Relaxed crystal structures

HfFe (Pm-3m), relaxed in r2SCAN:
{"group": "Pm-3m", "cell": {"a": 3.133}, "sites": [["Hf", "1a", 0, 0, 0], ["Fe", "1b", 0.5, 0.5, 0.5]]}

Fe3PtB (Pm-3m), relaxed in r2SCAN:
{"group": "Pm-3m", "cell": {"a": 3.905}, "sites": [["Pt", "1a", 0, 0, 0], ["Fe", "3c", 0, 0.5, 0.5], ["B", "1b", 0.5, 0.5, 0.5]]}
